Relaxed point defects in TmH3C3O6 (R3m)

Each is one defect in a periodic cell, named by the atoms that it adds and removes. Nearby atoms may have rearranged, and its site needn't be the most stable one. Unless it was free, the lattice is the bulk crystal's, which may come from another functional.

H in place of one C atom (C20H22O42Tm7, charge -1), loosely relaxed in r2SCAN:
91
Lattice="10.2461 0 0 5.123 -8.8734 0 5.123 -2.9578 -9.1201" pbc="T T T"
O 6.95 -4.017 -8.994
H 8.324 -4.804 -8.744
O 10.338 -7.471 -8.47
H 12.732 -7.348 -8.549
H 7.712 -7.157 -8.546
O 9.163 -5.291 -8.521
O 11.64 -5.213 -8.468
H 10.063 -3.096 -8.543
C 10.276 -8.715 -8.274
C 12.69 -4.541 -8.273
H 6.997 -4.05 -8.027
O 13.332 -9.986 -7.859
O 17.352 -10.017 -7.872
O 15.316 -6.552 -7.858
Tm 15.355 -8.861 -7.814
O 19.192 -11.081 -7.176
H 10.224 -9.051 -7.235
H 12.957 -4.329 -7.235
O 11.501 -11.032 -7.099
O 15.305 -4.443 -7.097
C 18.11 -10.454 -6.966
C 12.624 -10.464 -6.932
C 15.371 -5.7 -6.929
O 8.252 -7.149 -6.593
O 12.24 -7.065 -6.575
Tm 10.185 -5.878 -6.639
O 10.313 -3.572 -6.59
H 12.98 -10.371 -5.902
O 15.378 -10.336 -5.865
H 17.83 -10.29 -5.921
O 14.078 -8.128 -5.873
O 16.641 -8.148 -5.864
H 15.461 -6.054 -5.899
C 7.492 -7.531 -5.673
C 12.988 -7.499 -5.667
C 10.268 -2.721 -5.672
O 7.142 -4.122 -5.382
O 10.159 -9.528 -5.242
O 13.33 -4.03 -5.242
Tm 5.121 -2.953 -5.193
O 10.232 -7.401 -4.56
H 7.771 -7.332 -4.633
H 12.706 -7.339 -4.622
O 8.964 -5.177 -4.637
O 11.527 -5.16 -4.558
H 10.239 -3.061 -4.631
C 7.878 -4.546 -4.453
C 10.224 -8.648 -4.341
C 12.603 -4.529 -4.34
O 13.381 -10.014 -3.977
O 15.362 -6.582 -3.975
O 17.383 -10.034 -3.915
Tm 15.374 -8.873 -3.909
H 7.583 -4.371 -3.413
H 10.276 -8.971 -3.295
O 5.136 -4.446 -3.319
H 12.911 -4.415 -3.295
O 6.419 -2.223 -3.316
O 3.837 -2.215 -3.172
C 5.128 -5.69 -3.084
C 7.492 -1.592 -3.084
C 2.751 -1.589 -2.987
O 8.26 -7.058 -2.664
O 12.229 -7.061 -2.666
O 10.241 -3.625 -2.664
Tm 10.257 -5.919 -2.607
O 6.408 -8.122 -2.017
O 14.074 -8.126 -2.004
H 5.132 -5.996 -2.032
O 10.237 -1.488 -2.021
H 7.759 -1.438 -2.033
H 2.448 -1.419 -1.944
C 7.491 -7.509 -1.773
C 12.995 -7.502 -1.77
C 10.248 -2.732 -1.774
O 3.173 -4.214 -1.363
O 7.141 -4.122 -1.386
O 5.235 -0.638 -1.362
Tm 5.128 -2.958 -1.19
H 7.758 -7.378 -0.719
H 12.727 -7.346 -0.719
O 8.977 -5.183 -0.678
H 10.269 -3.026 -0.72
O 10.239 -7.401 -0.642
O 11.531 -5.165 -0.642
C 7.891 -4.555 -0.473
C 10.213 -8.659 -0.447
C 12.607 -4.511 -0.449
O 5.146 -6.609 -0.082
O 8.301 -1.155 -0.083
Tm 15.365 -8.867 -0.02

C in place of one O atom (C22H21O41Tm7, charge +2), loosely relaxed in r2SCAN:
91
Lattice="10.2461 0 0 5.123 -8.8734 0 5.123 -2.9578 -9.1201" pbc="T T T"
H 12.764 -7.335 -8.559
H 7.842 -7.53 -8.514
O 10.224 -7.332 -8.535
O 11.435 -5.163 -8.522
C 7.651 -4.54 -8.5
H 10.271 -3.067 -8.519
C 10.211 -8.582 -8.313
C 12.514 -4.526 -8.309
O 13.343 -10.008 -7.962
O 17.359 -9.997 -7.879
Tm 15.353 -8.885 -7.878
O 15.433 -6.586 -7.936
C 8.401 -4.98 -7.537
O 11.536 -11.138 -7.28
H 10.233 -8.906 -7.264
H 12.822 -4.397 -7.264
O 15.382 -4.45 -7.278
O 19.194 -11.083 -7.208
C 12.598 -10.475 -7.062
C 18.115 -10.451 -6.981
C 15.369 -5.698 -7.045
O 12.318 -7.072 -6.611
O 8.367 -7.117 -6.497
H 7.929 -4.699 -6.533
O 10.368 -3.631 -6.522
Tm 10.385 -5.944 -6.404
H 12.879 -10.314 -6.011
H 15.321 -6.014 -5.992
O 15.364 -10.352 -5.916
H 17.846 -10.297 -5.927
O 14.139 -8.159 -5.926
O 16.673 -8.089 -5.902
C 7.546 -7.584 -5.651
C 13.065 -7.523 -5.704
C 10.342 -2.714 -5.656
O 10.329 -9.524 -5.311
O 7.162 -4.152 -5.264
O 13.416 -4.167 -5.292
Tm 5.14 -2.964 -5.272
H 12.781 -7.361 -4.656
H 7.863 -7.533 -4.582
O 10.307 -7.418 -4.559
H 10.417 -3.006 -4.595
O 9.005 -5.172 -4.524
O 11.584 -5.193 -4.534
C 10.286 -8.678 -4.381
C 12.667 -4.549 -4.358
C 7.922 -4.548 -4.326
O 13.354 -10.015 -4.03
O 17.353 -10.002 -4.039
O 15.391 -6.563 -4.013
Tm 15.35 -8.874 -3.938
O 3.843 -2.22 -3.413
H 10.215 -9.025 -3.344
O 5.138 -4.445 -3.297
H 7.628 -4.344 -3.293
H 12.936 -4.321 -3.32
O 6.413 -2.23 -3.317
C 2.759 -1.613 -3.173
C 5.114 -5.703 -3.099
C 7.486 -1.574 -3.116
O 8.227 -7.068 -2.736
O 12.234 -7.065 -2.693
O 10.281 -3.582 -2.683
Tm 10.264 -5.913 -2.598
H 5.064 -6.034 -2.054
H 2.477 -1.504 -2.127
H 7.76 -1.387 -2.071
O 6.38 -8.111 -1.999
O 14.066 -8.122 -1.998
O 10.204 -1.455 -1.992
C 7.457 -7.469 -1.823
C 12.977 -7.499 -1.785
C 10.24 -2.708 -1.783
O 7.182 -4.104 -1.397
Tm 5.213 -2.998 -1.417
O 4.882 -0.743 -1.306
O 3.07 -3.828 -1.243
H 7.736 -7.248 -0.779
O 10.231 -7.458 -0.719
H 12.69 -7.341 -0.735
O 9.004 -5.185 -0.701
O 11.584 -5.168 -0.73
H 10.237 -3.035 -0.73
C 10.178 -8.698 -0.453
C 7.926 -4.545 -0.484
C 12.637 -4.531 -0.438
O 1.927 -1.091 -0.261
O 5.046 -6.505 -0.095
O 8.121 -1.086 -0.097
Tm 15.177 -8.769 -0.046

C in place of one O atom (C22H21O41Tm7, charge +4), loosely relaxed in r2SCAN:
91
Lattice="10.2461 0 0 5.123 -8.8734 0 5.123 -2.9578 -9.1201" pbc="T T T"
O 10.315 -7.427 -8.539
H 7.759 -7.329 -8.532
O 11.586 -5.216 -8.536
H 10.231 -3.055 -8.531
C 10.326 -8.701 -8.42
O 8.956 -5.173 -8.4
C 12.696 -4.589 -8.422
H 12.727 -7.361 -8.335
C 7.858 -4.539 -8.272
O 17.285 -9.976 -8.059
O 13.363 -10.055 -7.859
O 15.39 -6.549 -7.859
Tm 15.372 -8.878 -7.714
O 19.149 -11.057 -7.546
H 10.323 -9.069 -7.391
H 13.015 -4.401 -7.394
H 7.523 -4.346 -7.251
O 11.502 -11.11 -7.181
C 18.075 -10.434 -7.227
O 15.366 -4.409 -7.189
C 12.573 -10.44 -6.97
C 15.318 -5.671 -6.973
O 8.337 -7.077 -6.571
Tm 10.374 -5.989 -6.597
O 10.302 -3.682 -6.57
O 12.339 -7.12 -6.536
H 17.86 -10.31 -6.151
O 15.448 -10.413 -5.903
H 12.802 -10.205 -5.928
O 16.744 -8.172 -5.902
H 15.215 -5.983 -5.931
O 14.152 -8.173 -5.742
C 7.583 -7.538 -5.681
C 10.324 -2.796 -5.681
C 13.054 -7.54 -5.588
Tm 4.682 -2.709 -5.636
O 10.252 -9.42 -5.294
O 13.285 -4.176 -5.293
O 8.283 -4.776 -5.073
H 7.852 -7.387 -4.629
H 12.73 -7.358 -4.558
H 10.331 -3.104 -4.629
O 10.203 -7.31 -4.546
O 11.428 -5.181 -4.54
C 10.179 -8.565 -4.365
C 12.508 -4.539 -4.362
C 7.495 -4.317 -4.367
O 17.551 -10.139 -4.103
Tm 15.578 -8.991 -4.016
O 5.564 -6.434 -4.014
O 8.358 -1.603 -4.011
C 6.416 -3.703 -3.805
O 4.001 -2.315 -3.355
H 10.11 -8.924 -3.328
H 12.789 -4.305 -3.325
C 5.128 -5.712 -3.15
C 2.908 -1.684 -3.162
C 7.502 -1.574 -3.161
O 5.484 -4.413 -3.029
O 6.555 -2.532 -3.041
O 12.322 -7.113 -2.663
O 8.19 -6.682 -2.665
O 9.879 -3.752 -2.663
Tm 10.365 -5.997 -2.48
H 7.351 -0.852 -2.364
H 4.446 -5.946 -2.338
O 6.566 -8.159 -2.156
O 14.205 -8.201 -2.161
O 10.346 -1.607 -2.156
H 2.595 -1.502 -2.126
H 7.767 -4.423 -2.027
C 13.138 -7.58 -1.832
C 7.54 -7.406 -1.845
C 10.184 -2.826 -1.845
O 3.146 -4.101 -1.366
O 5.118 -0.673 -1.365
O 7.273 -4.169 -1.221
Tm 4.985 -2.875 -1.082
H 7.826 -7.378 -0.786
H 12.926 -7.449 -0.762
H 10.307 -3.088 -0.786
O 10.234 -7.417 -0.701
O 11.541 -5.152 -0.705
C 10.236 -8.658 -0.462
C 12.618 -4.536 -0.463
O 9.038 -5.219 -0.433
O 5.238 -6.553 -0.26
O 8.289 -1.256 -0.264
Tm 15.459 -8.921 -0.192
C 7.996 -4.615 -0.212
O 2.041 -1.181 -0.114

C in place of one O atom (C22H21O41Tm7, charge -2), loosely relaxed in r2SCAN:
91
Lattice="10.2461 0 0 5.123 -8.8734 0 5.123 -2.9578 -9.1201" pbc="T T T"
Tm 5.123 -2.967 -9.108
H 12.728 -7.375 -8.551
H 7.676 -7.042 -8.634
C 8.93 -5.177 -8.569
H 10.165 -3.128 -8.563
O 10.325 -7.474 -8.489
O 11.623 -5.239 -8.496
C 10.264 -8.717 -8.286
C 12.675 -4.573 -8.291
C 7.843 -4.463 -8.297
O 13.322 -10.005 -7.879
O 17.345 -10.039 -7.879
O 15.338 -6.562 -7.879
Tm 15.35 -8.878 -7.822
H 7.532 -4.18 -7.295
O 19.175 -11.099 -7.16
H 10.194 -9.047 -7.246
H 12.942 -4.374 -7.249
O 11.483 -11.037 -7.118
O 15.324 -4.446 -7.142
C 12.614 -10.489 -6.953
C 18.093 -10.47 -6.962
C 15.404 -5.698 -6.963
Tm 10.158 -5.883 -6.681
O 8.293 -7.287 -6.585
O 12.244 -7.087 -6.611
O 10.444 -3.577 -6.574
H 12.974 -10.411 -5.924
O 15.359 -10.343 -5.868
H 17.804 -10.301 -5.921
O 16.616 -8.165 -5.862
O 14.077 -8.143 -5.896
H 15.503 -6.041 -5.929
C 7.486 -7.567 -5.676
C 12.98 -7.521 -5.698
C 10.288 -2.731 -5.668
O 13.337 -4.081 -5.254
O 10.154 -9.542 -5.244
O 7.086 -4.117 -5.249
Tm 5.101 -2.966 -5.19
H 12.685 -7.369 -4.656
H 7.725 -7.3 -4.642
O 8.95 -5.182 -4.641
H 10.195 -3.066 -4.63
O 10.228 -7.421 -4.536
O 11.535 -5.186 -4.528
C 7.878 -4.554 -4.377
C 10.196 -8.669 -4.332
C 12.608 -4.548 -4.333
O 13.34 -9.989 -4.002
O 15.289 -6.582 -4.006
O 17.354 -10.046 -3.935
Tm 15.344 -8.876 -3.927
H 10.214 -9.007 -3.291
O 5.111 -4.454 -3.34
H 7.639 -4.393 -3.319
H 12.925 -4.401 -3.296
O 6.393 -2.217 -3.339
O 3.803 -2.23 -3.191
C 5.097 -5.697 -3.108
C 7.461 -1.583 -3.106
C 2.723 -1.586 -2.997
O 8.27 -7.053 -2.676
O 12.222 -7.106 -2.674
O 10.245 -3.659 -2.666
Tm 10.267 -5.948 -2.605
O 6.381 -8.089 -2.103
H 5.13 -6.01 -2.06
O 10.187 -1.506 -2.084
H 7.737 -1.437 -2.057
O 14.076 -8.143 -2.006
H 2.439 -1.395 -1.944
C 7.47 -7.515 -1.815
C 12.999 -7.519 -1.774
C 10.241 -2.737 -1.803
O 3.219 -4.415 -1.392
O 7.148 -4.158 -1.389
O 5.347 -0.618 -1.395
Tm 5.073 -2.955 -1.224
H 7.723 -7.419 -0.754
H 12.739 -7.339 -0.727
O 8.987 -5.204 -0.671
H 10.286 -3.01 -0.742
O 10.235 -7.405 -0.643
O 11.516 -5.202 -0.644
C 10.289 -8.669 -0.463
C 7.892 -4.582 -0.474
C 12.607 -4.554 -0.484
O 5.159 -6.623 -0.086
O 8.294 -1.177 -0.092
O 1.811 -1.007 -0.097

C in place of one O atom (C22H21O41Tm7, charge +1, atomic moments summing to 0.6 μB), loosely relaxed in r2SCAN:
91
Lattice="10.2461 0 0 5.123 -8.8734 0 5.123 -2.9578 -9.1201" pbc="T T T"
H 7.826 -7.422 -8.517
H 12.754 -7.35 -8.547
O 10.221 -7.328 -8.546
O 11.448 -5.176 -8.533
C 7.68 -4.434 -8.52
H 10.242 -3.069 -8.509
C 10.199 -8.576 -8.316
C 12.52 -4.532 -8.312
O 13.394 -10.038 -7.918
O 17.373 -10.026 -7.907
O 15.406 -6.582 -7.919
Tm 15.395 -8.884 -7.825
C 8.437 -4.892 -7.584
O 11.541 -11.112 -7.275
H 10.235 -8.9 -7.269
H 12.821 -4.398 -7.266
O 15.393 -4.437 -7.287
O 19.208 -11.087 -7.209
C 12.618 -10.476 -7.031
C 18.119 -10.46 -6.994
C 15.374 -5.687 -7.036
O 12.29 -7.09 -6.603
H 7.986 -4.647 -6.571
O 8.366 -7.225 -6.54
O 10.42 -3.63 -6.535
Tm 10.342 -5.967 -6.412
H 12.878 -10.319 -5.978
H 15.342 -5.986 -5.982
O 15.382 -10.363 -5.906
H 17.84 -10.304 -5.948
O 14.127 -8.154 -5.913
O 16.67 -8.135 -5.904
C 7.548 -7.601 -5.656
C 13.045 -7.53 -5.695
C 10.342 -2.732 -5.655
O 10.323 -9.525 -5.302
O 13.412 -4.169 -5.3
O 7.159 -4.144 -5.269
Tm 5.141 -2.96 -5.281
H 7.819 -7.471 -4.602
H 12.762 -7.369 -4.649
H 10.354 -3.028 -4.598
O 10.295 -7.419 -4.545
O 8.992 -5.193 -4.547
O 11.575 -5.198 -4.543
C 10.274 -8.679 -4.371
C 12.656 -4.552 -4.369
C 7.913 -4.563 -4.34
O 13.371 -10.017 -4.02
O 17.37 -10.024 -4.039
O 15.355 -6.563 -4.021
Tm 15.385 -8.872 -3.945
O 3.863 -2.227 -3.413
H 10.207 -9.026 -3.335
O 5.146 -4.445 -3.307
H 7.624 -4.375 -3.303
H 12.925 -4.321 -3.333
O 6.428 -2.231 -3.315
C 2.776 -1.618 -3.169
C 5.11 -5.705 -3.107
C 7.502 -1.576 -3.109
O 12.23 -7.059 -2.693
O 8.237 -7.048 -2.68
O 10.217 -3.601 -2.68
Tm 10.254 -5.913 -2.586
H 5.079 -6.032 -2.062
H 2.502 -1.499 -2.125
H 7.769 -1.39 -2.063
O 6.372 -8.096 -2.012
O 14.063 -8.121 -2.004
O 10.206 -1.465 -2.002
C 7.453 -7.462 -1.788
C 12.974 -7.496 -1.786
C 10.21 -2.72 -1.782
O 7.185 -4.129 -1.39
Tm 5.222 -3.004 -1.421
O 3.093 -3.846 -1.288
O 4.9 -0.749 -1.302
O 10.251 -7.463 -0.71
H 7.705 -7.274 -0.738
H 12.69 -7.339 -0.74
O 9.009 -5.197 -0.666
O 11.593 -5.15 -0.717
H 10.207 -3.038 -0.733
C 7.927 -4.564 -0.468
C 10.177 -8.7 -0.447
C 12.639 -4.489 -0.448
O 1.901 -1.063 -0.283
Tm 15.188 -8.768 -0.059
O 5.016 -6.498 -0.098
O 8.131 -1.087 -0.095

C in place of one O atom (C22H21O41Tm7, charge +3, atomic moments summing to 0.7 μB), loosely relaxed in r2SCAN:
91
Lattice="10.2461 0 0 5.123 -8.8734 0 5.123 -2.9578 -9.1201" pbc="T T T"
O 10.309 -7.426 -8.557
H 7.764 -7.357 -8.543
O 11.569 -5.215 -8.549
H 10.24 -3.068 -8.544
C 10.305 -8.695 -8.401
H 12.715 -7.349 -8.366
O 8.961 -5.191 -8.418
C 12.669 -4.581 -8.405
C 7.866 -4.556 -8.265
O 17.302 -10.002 -8.026
O 13.378 -10.063 -7.855
O 15.398 -6.564 -7.857
Tm 15.383 -8.89 -7.715
O 19.162 -11.072 -7.472
H 10.278 -9.041 -7.365
H 12.965 -4.384 -7.372
O 11.508 -11.108 -7.2
C 18.083 -10.45 -7.174
H 7.547 -4.369 -7.236
O 15.366 -4.423 -7.202
C 12.588 -10.463 -6.969
C 15.353 -5.681 -6.97
O 8.355 -7.2 -6.615
O 12.29 -7.096 -6.557
Tm 10.298 -5.953 -6.569
O 10.36 -3.644 -6.597
H 17.852 -10.315 -6.105
O 15.429 -10.392 -5.889
H 12.83 -10.261 -5.923
O 16.718 -8.177 -5.899
H 15.311 -5.988 -5.921
O 14.118 -8.148 -5.797
C 7.567 -7.548 -5.702
C 10.298 -2.78 -5.689
C 13.024 -7.518 -5.622
Tm 4.767 -2.77 -5.563
O 10.265 -9.446 -5.286
O 13.29 -4.179 -5.292
O 8.444 -4.996 -5.027
H 7.807 -7.304 -4.662
H 12.716 -7.342 -4.587
H 10.229 -3.104 -4.645
O 10.199 -7.33 -4.548
O 11.428 -5.174 -4.543
C 7.758 -4.126 -4.53
C 10.178 -8.585 -4.364
C 12.513 -4.54 -4.363
O 17.519 -10.115 -4.073
Tm 15.531 -8.936 -3.988
O 5.472 -6.515 -3.996
C 6.61 -3.674 -3.991
O 8.379 -1.4 -3.968
O 3.972 -2.31 -3.351
H 10.097 -8.938 -3.326
H 12.795 -4.31 -3.326
C 7.489 -1.519 -3.155
C 5.138 -5.707 -3.143
O 5.525 -4.446 -3.06
O 6.595 -2.524 -3.139
C 2.882 -1.672 -3.145
O 12.306 -7.105 -2.669
O 8.202 -6.764 -2.65
O 9.934 -3.733 -2.652
Tm 10.351 -5.989 -2.509
H 4.471 -5.929 -2.309
H 7.273 -0.86 -2.319
O 6.538 -8.174 -2.098
O 14.183 -8.182 -2.111
H 7.708 -4.389 -2.078
O 10.336 -1.584 -2.112
H 2.582 -1.499 -2.105
C 13.108 -7.561 -1.815
C 7.532 -7.437 -1.81
C 10.194 -2.81 -1.819
O 3.13 -4.09 -1.375
O 5.101 -0.695 -1.376
O 7.266 -4.14 -1.242
Tm 5.01 -2.917 -1.151
H 7.814 -7.386 -0.752
H 12.874 -7.424 -0.752
H 10.3 -3.079 -0.76
O 10.238 -7.434 -0.716
O 11.536 -5.168 -0.711
C 10.233 -8.675 -0.476
O 9.024 -5.221 -0.461
C 12.612 -4.545 -0.474
Tm 15.442 -8.921 -0.163
O 5.225 -6.568 -0.223
C 7.989 -4.603 -0.242
O 8.281 -1.245 -0.233
O 2.032 -1.186 -0.091

C in place of one O atom (C22H21O41Tm7, charge -1, atomic moments summing to 0.7 μB), loosely relaxed in r2SCAN:
91
Lattice="10.2461 0 0 5.123 -8.8734 0 5.123 -2.9578 -9.1201" pbc="T T T"
Tm 15.328 -2.96 -9.116
H 7.692 -7.176 -8.551
O 10.305 -7.447 -8.486
H 12.728 -7.376 -8.545
O 11.593 -5.241 -8.472
C 8.887 -5.135 -8.536
H 10.241 -3.087 -8.545
C 10.243 -8.696 -8.288
C 12.648 -4.571 -8.277
C 7.791 -4.422 -8.324
O 13.334 -10.003 -7.892
O 17.351 -10.039 -7.884
O 15.341 -6.565 -7.883
Tm 15.365 -8.882 -7.831
H 7.588 -4.097 -7.301
O 19.181 -11.1 -7.166
O 11.488 -11.042 -7.164
H 10.198 -9.03 -7.248
H 12.928 -4.374 -7.239
O 15.324 -4.449 -7.145
C 12.609 -10.477 -6.976
C 18.097 -10.472 -6.967
C 15.412 -5.702 -6.966
O 8.309 -7.246 -6.569
O 12.244 -7.098 -6.586
Tm 10.236 -5.945 -6.577
O 10.366 -3.623 -6.575
H 12.948 -10.393 -5.94
O 15.361 -10.37 -5.887
H 17.807 -10.307 -5.925
O 16.639 -8.166 -5.873
O 14.09 -8.147 -5.895
H 15.529 -6.042 -5.933
C 7.503 -7.572 -5.668
C 13.001 -7.528 -5.681
C 10.265 -2.754 -5.676
O 10.205 -9.54 -5.26
O 7.103 -4.107 -5.274
O 13.347 -4.093 -5.256
Tm 5.107 -2.965 -5.198
O 10.249 -7.416 -4.568
H 12.72 -7.37 -4.634
H 7.749 -7.345 -4.624
O 8.95 -5.198 -4.634
O 11.531 -5.197 -4.569
H 10.203 -3.076 -4.631
C 10.226 -8.666 -4.353
C 7.875 -4.563 -4.393
C 12.602 -4.555 -4.351
O 13.333 -9.996 -4.008
O 15.316 -6.576 -3.998
O 17.363 -10.048 -3.946
Tm 15.354 -8.885 -3.922
H 10.229 -8.99 -3.307
O 5.119 -4.453 -3.302
H 7.617 -4.41 -3.339
H 12.888 -4.403 -3.304
O 6.402 -2.232 -3.304
O 3.827 -2.221 -3.217
C 5.1 -5.703 -3.09
C 7.472 -1.584 -3.097
C 2.736 -1.601 -3.018
O 8.268 -7.072 -2.677
O 12.229 -7.078 -2.679
O 10.238 -3.658 -2.681
Tm 10.255 -5.939 -2.606
O 6.38 -8.104 -2.069
O 10.176 -1.505 -2.085
H 7.758 -1.423 -2.053
O 14.07 -8.143 -2.002
H 5.11 -6.028 -2.044
H 2.435 -1.435 -1.969
C 7.475 -7.527 -1.805
C 12.996 -7.509 -1.778
C 10.222 -2.74 -1.814
O 3.166 -4.214 -1.365
O 7.143 -4.137 -1.381
O 5.275 -0.643 -1.379
Tm 5.142 -2.968 -1.253
H 10.249 -3.018 -0.754
H 7.74 -7.418 -0.748
O 10.25 -7.404 -0.666
H 12.729 -7.334 -0.731
O 8.977 -5.2 -0.681
O 11.528 -5.189 -0.661
C 10.296 -8.661 -0.462
C 7.891 -4.576 -0.47
C 12.599 -4.529 -0.458
O 5.111 -6.598 -0.088
O 8.254 -1.169 -0.084
O 1.748 -1.103 -0.111

C in place of one H atom (C22H20O42Tm7, charge +1), loosely relaxed in r2SCAN:
91
Lattice="10.2461 0 0 5.123 -8.8734 0 5.123 -2.9578 -9.1201" pbc="T T T"
O 6.993 -4.119 -9.071
O 10.236 -7.404 -8.553
H 12.691 -7.367 -8.608
O 11.467 -5.232 -8.555
H 10.443 -3.055 -8.566
H 7.75 -7.205 -8.523
C 10.257 -8.654 -8.303
C 12.538 -4.58 -8.326
C 7.736 -4.224 -8.059
O 8.726 -4.981 -7.96
O 13.76 -10.311 -7.864
O 17.387 -9.973 -7.925
O 15.361 -6.59 -7.897
Tm 15.469 -8.827 -7.829
H 12.801 -4.408 -7.278
O 19.158 -11.106 -7.198
H 10.277 -8.948 -7.247
O 6.258 -2.486 -7.165
O 15.187 -4.507 -7.13
C 18.117 -10.406 -7.003
C 15.268 -5.757 -6.957
C 13.231 -10.799 -6.857
C 7.378 -3.215 -6.94
O 8.342 -7.193 -6.561
O 12.268 -7.096 -6.615
Tm 10.307 -5.938 -6.548
O 10.558 -3.584 -6.547
H 17.859 -10.18 -5.964
H 13.087 -10.271 -5.916
O 14.086 -8.211 -5.934
O 16.667 -8.114 -5.886
H 15.263 -6.118 -5.924
O 15.516 -10.361 -5.789
C 13.004 -7.58 -5.715
C 7.53 -7.532 -5.666
O 7.124 -3.824 -5.573
C 10.49 -2.746 -5.614
O 10.155 -9.499 -5.275
O 13.238 -4.088 -5.245
Tm 4.897 -2.894 -5.226
O 8.911 -5.054 -4.869
H 12.711 -7.449 -4.667
C 7.865 -4.462 -4.668
H 7.771 -7.326 -4.616
H 10.478 -3.094 -4.576
O 10.223 -7.386 -4.544
O 11.476 -5.246 -4.527
C 10.158 -8.639 -4.353
C 12.532 -4.573 -4.323
O 13.359 -10.028 -3.997
O 15.347 -6.609 -3.997
O 17.413 -9.983 -3.929
Tm 15.387 -8.903 -3.904
H 7.404 -4.412 -3.678
O 5.153 -4.465 -3.378
H 10.104 -8.982 -3.313
H 12.828 -4.403 -3.281
O 3.829 -2.254 -3.265
O 6.396 -2.245 -3.338
C 5.105 -5.715 -3.12
C 7.466 -1.591 -3.106
C 2.758 -1.607 -3.027
O 12.3 -7.059 -2.692
O 8.214 -6.979 -2.676
O 10.154 -3.67 -2.676
Tm 10.288 -5.969 -2.539
H 5.078 -6.003 -2.061
H 7.719 -1.413 -2.055
O 14.106 -8.163 -1.988
O 6.42 -8.137 -1.984
H 2.467 -1.493 -1.978
O 10.224 -1.531 -2.006
C 7.503 -7.509 -1.778
C 13.042 -7.498 -1.779
C 10.185 -2.782 -1.78
O 7.199 -4.195 -1.477
Tm 5.208 -3.03 -1.4
O 3.16 -4.023 -1.347
O 5.01 -0.763 -1.337
O 10.335 -7.474 -0.793
H 7.837 -7.429 -0.738
H 12.772 -7.307 -0.735
O 11.583 -5.137 -0.682
H 10.181 -3.091 -0.729
O 8.991 -5.252 -0.638
C 10.311 -8.708 -0.5
C 7.901 -4.609 -0.512
C 12.633 -4.456 -0.451
O 5.139 -6.598 -0.063
O 8.168 -1.175 -0.106
Tm 10.147 -0.029 -0.037

F in place of one O atom (C21FH21O41Tm7, charge +1), loosely relaxed in r2SCAN:
91
Lattice="10.2461 0 0 5.123 -8.8734 0 5.123 -2.9578 -9.1201" pbc="T T T"
H 12.696 -7.332 -8.59
O 10.272 -7.408 -8.521
H 7.796 -7.332 -8.543
O 8.982 -5.187 -8.539
O 11.553 -5.192 -8.521
H 10.251 -3.082 -8.542
C 10.268 -8.663 -8.302
C 7.904 -4.558 -8.313
C 12.639 -4.562 -8.303
O 13.344 -10.024 -7.879
O 17.355 -10.019 -7.91
O 15.354 -6.544 -7.878
Tm 15.361 -8.866 -7.813
H 10.252 -8.979 -7.254
H 7.64 -4.391 -7.269
H 12.904 -4.39 -7.254
O 19.195 -11.083 -7.213
O 11.531 -11.106 -7.13
O 15.385 -4.432 -7.131
C 18.105 -10.453 -7.004
C 12.609 -10.447 -6.951
C 15.354 -5.695 -6.951
O 12.28 -7.087 -6.6
O 8.253 -6.981 -6.565
Tm 10.316 -5.953 -6.595
O 10.176 -3.657 -6.565
H 17.821 -10.289 -5.959
O 15.38 -10.382 -5.923
H 12.897 -10.253 -5.913
O 14.108 -8.146 -5.88
O 16.683 -8.129 -5.921
H 15.331 -6.04 -5.912
C 7.507 -7.492 -5.684
C 13.023 -7.519 -5.677
C 10.243 -2.754 -5.684
O 10.136 -9.477 -5.289
O 13.276 -4.042 -5.29
F 7.121 -4.105 -5.236
Tm 4.955 -2.86 -5.237
H 7.785 -7.377 -4.629
O 10.238 -7.358 -4.591
H 12.73 -7.35 -4.636
O 11.492 -5.187 -4.59
H 10.281 -3.051 -4.629
O 8.912 -5.145 -4.514
C 10.194 -8.608 -4.377
C 12.553 -4.525 -4.377
C 7.913 -4.566 -4.213
O 13.401 -10.042 -3.991
O 17.373 -10.031 -3.987
O 15.396 -6.587 -3.99
Tm 15.39 -8.885 -3.905
O 5.137 -4.441 -3.362
O 6.413 -2.227 -3.359
H 10.209 -8.939 -3.332
H 12.848 -4.372 -3.333
O 3.834 -2.215 -3.28
H 7.513 -4.336 -3.211
C 5.112 -5.69 -3.11
C 2.746 -1.587 -3.068
C 7.484 -1.581 -3.109
O 12.275 -7.086 -2.664
O 8.268 -7.029 -2.669
O 10.222 -3.646 -2.667
Tm 10.322 -5.956 -2.52
H 5.075 -5.985 -2.054
H 7.722 -1.399 -2.054
O 14.118 -8.152 -1.983
O 6.436 -8.133 -1.997
O 10.26 -1.506 -1.998
H 2.463 -1.424 -2.024
C 7.512 -7.498 -1.773
C 13.036 -7.526 -1.76
C 10.25 -2.755 -1.772
O 3.148 -4.139 -1.383
O 7.144 -4.125 -1.439
O 5.155 -0.657 -1.381
Tm 5.133 -2.962 -1.343
H 7.789 -7.354 -0.723
O 10.256 -7.41 -0.667
H 12.759 -7.366 -0.713
O 8.97 -5.179 -0.678
O 11.546 -5.176 -0.665
H 10.264 -3.066 -0.722
C 10.262 -8.667 -0.465
C 7.882 -4.552 -0.503
C 12.638 -4.553 -0.466
O 5.158 -6.581 -0.083
O 2.004 -1.158 -0.075
O 8.279 -1.176 -0.084
Tm 0.022 -0.011 -0.014
